Relaxed structures from a DFT study of F on O's site next to Mg on Ti's site in TiO2 (I41/amd)

They can include metastable forms and reference structures, such as a clean host or a free molecule. Learned potentials proposed many of the starting structures, and made any amorphous part.

A periodic cell (FMgO215Ti107, charge -1), relaxed in r2SCAN:
324
Lattice="5.6661 -5.6661 -14.3713 -15.1097 7.5549 0 13.221 9.4436 -4.7904" pbc="T T T"
O 16.983 3.782 -18.748
O 9.457 7.553 -18.744
O 9.443 1.893 -17.172
O 13.22 1.89 -17.164
O 1.893 5.667 -17.178
O 5.663 5.672 -17.177
O 9.445 5.667 -17.171
O 13.22 5.669 -17.172
O 1.874 9.445 -17.153
O 5.681 9.447 -17.152
Ti 13.219 0.005 -16.767
Ti 5.665 3.788 -16.759
Ti 9.443 3.781 -16.765
Ti 13.219 3.776 -16.764
Ti 1.886 7.574 -16.772
Ti 5.67 7.574 -16.767
Ti 9.445 7.559 -16.764
Ti 1.886 11.316 -16.772
O 11.331 0 -16.356
O 3.777 3.782 -16.355
O 7.555 3.786 -16.354
O 11.331 3.781 -16.353
O 15.107 3.789 -16.353
O -0.003 7.546 -16.356
O 7.559 7.549 -16.351
O 3.778 7.559 -16.357
O 11.335 7.554 -16.353
O 3.778 11.335 -16.357
O 5.666 -3.79 -14.795
O -1.873 -0.001 -14.775
O 1.894 -0.001 -14.78
O 5.667 0.003 -14.784
O 9.442 -0.003 -14.779
O -5.664 3.776 -14.78
O -1.886 3.776 -14.78
O 1.89 3.779 -14.779
O 5.666 3.782 -14.778
O 9.442 3.775 -14.776
O 13.22 3.775 -14.775
O -1.89 7.552 -14.777
O 1.889 7.552 -14.779
O 5.668 7.554 -14.777
O 9.446 7.554 -14.775
O 1.889 11.33 -14.778
Ti 3.77 -3.783 -14.37
Ti -3.795 0 -14.375
Ti -0.009 -0.002 -14.373
Ti 3.769 -0.002 -14.372
Ti 7.557 -0.002 -14.371
Ti -7.549 3.773 -14.371
Ti -3.774 3.772 -14.371
Ti 0.001 3.773 -14.371
Ti 3.775 3.777 -14.369
Ti 7.557 3.778 -14.368
Ti 11.333 3.774 -14.369
Ti 15.112 3.777 -14.372
Ti -3.777 7.549 -14.373
Ti 0.002 7.55 -14.375
Ti 11.331 7.547 -14.371
Ti 3.776 7.554 -14.376
Ti 7.554 7.553 -14.369
Ti 3.777 11.333 -14.376
O 0.006 -1.889 -13.958
O 3.783 -1.888 -13.964
O 7.551 -1.889 -13.964
O -7.539 1.895 -13.957
O -3.761 1.891 -13.955
O 0.008 1.889 -13.959
O 3.78 1.89 -13.961
O 7.553 1.889 -13.962
O 11.33 1.885 -13.965
O -3.775 5.663 -13.964
O 0 5.662 -13.963
O 3.779 5.666 -13.961
O 7.559 5.666 -13.958
O 11.331 5.664 -13.961
O 15.114 5.665 -13.962
O 0.002 9.441 -13.967
O 3.779 9.443 -13.962
O 7.558 9.442 -13.959
O 3.781 -3.774 -12.387
O -3.777 0.001 -12.373
O 0 0 -12.381
O 3.775 0 -12.386
O 7.554 -0.001 -12.387
O -7.559 3.781 -12.388
O -3.778 3.778 -12.384
O 0.002 3.776 -12.384
O 3.779 3.777 -12.384
O 7.553 3.777 -12.383
O 11.327 3.772 -12.383
O -3.787 7.55 -12.388
O 0.007 7.55 -12.389
O 3.779 7.554 -12.385
O 7.556 7.553 -12.381
O 11.335 7.551 -12.382
O 0.003 11.328 -12.385
O 3.778 11.331 -12.385
Ti 0.003 -1.889 -11.974
Ti 3.781 -1.896 -11.978
Ti -7.551 1.872 -11.98
Ti -3.775 1.885 -11.974
Ti 0.003 1.886 -11.974
Ti 3.779 1.886 -11.976
Ti 7.554 1.885 -11.977
Ti 11.329 1.886 -11.981
Ti -7.556 5.657 -11.978
Ti -3.779 5.663 -11.977
Ti 0.004 5.664 -11.977
Ti 3.784 5.667 -11.976
Ti 7.564 5.665 -11.971
Ti 11.344 5.668 -11.973
Ti 15.098 5.667 -11.975
Ti 0.005 9.441 -11.984
Ti 3.783 9.443 -11.978
Ti 7.563 9.442 -11.971
O 1.891 -1.889 -11.566
O 5.666 -1.884 -11.566
O -5.663 1.9 -11.562
O -1.886 1.89 -11.563
O 1.891 1.89 -11.565
O 5.666 1.887 -11.566
O 9.44 1.889 -11.57
O 13.221 5.642 -11.593
O -5.669 5.665 -11.567
O -1.889 5.662 -11.57
O 1.892 5.666 -11.569
O 5.669 5.667 -11.564
O 9.446 5.665 -11.562
O -1.889 9.419 -11.584
O 1.892 9.444 -11.572
O 5.668 9.441 -11.564
O 9.445 9.439 -11.561
O 1.885 13.22 -11.563
O 0.003 -1.891 -9.987
O 3.779 -1.892 -9.99
O -7.554 1.887 -9.987
O -3.775 1.884 -9.985
O 0.003 1.883 -9.987
O 3.779 1.886 -9.989
O 7.555 1.885 -9.99
O -7.556 5.66 -9.989
O -3.779 5.654 -9.992
O 0.001 5.654 -9.992
O 3.78 5.664 -9.99
O 7.558 5.663 -9.986
O 11.341 5.668 -9.988
O -3.78 9.412 -9.999
O 0.002 9.415 -10
O 3.777 9.444 -9.99
O 7.556 9.447 -9.985
O -0.01 13.225 -9.989
Ti 1.89 -1.89 -9.582
Ti -5.668 1.887 -9.58
Ti -1.89 1.871 -9.578
Ti 1.89 1.886 -9.578
Ti 5.666 1.887 -9.578
Ti 9.443 1.886 -9.581
Ti -1.889 5.628 -9.586
Ti -9.444 5.665 -9.578
Ti -5.669 5.663 -9.58
Ti 1.89 5.668 -9.583
Ti 5.667 5.669 -9.578
Ti 9.447 5.674 -9.574
Ti -1.888 9.356 -9.6
Ti 1.889 9.444 -9.584
Ti 5.666 9.442 -9.578
Ti 9.445 9.436 -9.573
Ti -1.889 13.058 -9.566
Ti 1.883 13.23 -9.575
F 13.221 7.555 -9.28
O -1.888 -0.006 -9.171
O 1.895 -0.003 -9.172
O 5.667 -0.002 -9.17
O -9.445 3.776 -9.17
O -5.667 3.774 -9.168
O -1.888 3.765 -9.174
O 1.894 3.776 -9.175
O 5.669 3.775 -9.171
O 9.457 3.772 -9.175
O -5.67 7.548 -9.172
O -1.887 7.522 -9.183
O 1.892 7.552 -9.177
O 5.669 7.554 -9.172
O 9.454 7.554 -9.172
O -1.888 11.269 -9.24
O 1.875 11.33 -9.176
O 5.665 11.333 -9.171
O -1.891 13.15 -7.684
O 1.883 -1.891 -7.593
O -5.67 1.886 -7.592
O -1.895 1.886 -7.592
O 1.89 1.89 -7.594
O 5.661 1.886 -7.595
O -9.449 5.664 -7.593
O -5.672 5.663 -7.594
O -1.9 5.658 -7.599
O 1.891 5.667 -7.6
O 5.66 5.664 -7.595
O 9.425 5.658 -7.596
O -5.678 9.438 -7.599
O -1.894 9.424 -7.623
O 1.893 9.441 -7.601
O 5.662 9.444 -7.595
O 9.426 9.45 -7.595
O 1.904 13.215 -7.596
Ti -1.877 -0.005 -7.179
Ti 1.877 -0.006 -7.184
Ti 5.656 -0.002 -7.181
Ti -9.453 3.773 -7.182
Ti -5.672 3.774 -7.183
Ti -1.895 3.777 -7.18
Ti 1.89 3.777 -7.191
Ti 5.664 3.778 -7.187
Ti 9.441 3.778 -7.189
Ti -5.673 7.553 -7.185
Ti -1.89 7.556 -7.174
Ti 1.897 7.555 -7.187
Ti 5.682 7.556 -7.176
Ti 9.482 7.555 -7.159
Mg 13.22 7.555 -7.193
Ti -1.89 11.346 -7.179
Ti 1.889 11.333 -7.19
Ti 5.666 11.333 -7.186
O 0 0.018 -6.801
O 3.773 -0.004 -6.772
O -7.559 3.776 -6.773
O -3.784 3.771 -6.777
O -0.001 3.795 -6.79
O 3.777 3.773 -6.779
O 7.55 3.77 -6.775
O -7.561 7.549 -6.774
O -3.785 7.55 -6.778
O -0.003 7.556 -6.78
O 3.771 7.552 -6.776
O 7.535 7.553 -6.765
O -3.785 11.315 -6.78
O 0.003 11.319 -6.78
O 3.778 11.328 -6.774
O 7.553 11.337 -6.774
O 11.274 7.554 -6.743
O 0.056 15.112 -6.743
O -1.881 -0.002 -5.197
O 1.879 -0.002 -5.198
O -9.448 3.775 -5.196
O -5.669 3.779 -5.196
O -1.893 3.808 -5.206
O 1.888 3.81 -5.207
O 5.661 3.779 -5.199
O -9.449 7.56 -5.196
O -5.671 7.561 -5.199
O -1.893 7.568 -5.206
O 1.883 7.571 -5.202
O 5.65 7.561 -5.195
O 9.413 7.557 -5.173
O -5.671 11.337 -5.2
O 1.889 11.34 -5.2
O 5.666 11.335 -5.198
O -1.891 11.352 -5.215
O -1.89 15.113 -5.091
Ti 0 0.164 -4.774
Ti -7.56 3.781 -4.787
Ti -3.783 3.781 -4.788
Ti 3.775 3.781 -4.79
Ti 7.549 3.779 -4.788
Ti 0.001 3.868 -4.805
Ti -11.338 7.548 -4.783
Ti -7.56 7.553 -4.788
Ti -3.784 7.56 -4.79
Ti 0.007 7.598 -4.795
Ti 3.785 7.559 -4.793
Ti 7.57 7.556 -4.794
Ti -3.786 11.341 -4.79
Ti 3.779 11.335 -4.788
Ti 7.552 11.331 -4.787
Ti 0.006 11.357 -4.79
Ti -3.732 15.111 -4.827
Ti -0.048 15.117 -4.827
O -3.766 1.893 -4.383
O 3.761 1.894 -4.384
O -0.001 1.953 -4.447
O -11.344 5.667 -4.382
O -7.56 5.667 -4.381
O -3.783 5.672 -4.383
O -0.005 5.703 -4.39
O 3.772 5.672 -4.38
O 7.537 5.664 -4.375
O -7.56 9.445 -4.381
O -3.778 9.449 -4.383
O 3.773 9.449 -4.377
O 7.541 9.448 -4.373
O -0.008 9.46 -4.383
O -3.795 13.22 -4.377
O 0.015 13.224 -4.377
O 0 0.072 -2.892
O -7.553 3.778 -2.804
O -3.783 3.783 -2.808
O 0 3.8 -2.83
O 3.783 3.782 -2.807
O -11.317 7.562 -2.805
O -7.551 7.557 -2.804
O -3.776 7.56 -2.807
O 0.003 7.57 -2.806
O -7.554 11.332 -2.803
Ti -3.779 1.89 -2.399
Ti -0.001 1.877 -2.388
Ti 3.778 1.89 -2.399
Ti -11.372 5.667 -2.369
Ti -7.571 5.668 -2.385
Ti -3.786 5.673 -2.395
Ti -0.005 5.672 -2.384
Ti 3.775 5.671 -2.397
Ti -7.554 9.445 -2.396
Ti -3.777 9.454 -2.398
O -1.893 1.905 -1.989
O 1.893 1.906 -1.989
O -9.425 5.668 -1.974
O -5.66 5.67 -1.984
O -1.889 5.674 -1.987
O 1.89 5.672 -1.986
O -9.441 9.448 -1.985
O -5.664 9.446 -1.986
O -3.779 1.888 -0.409
O -11.303 5.668 -0.383
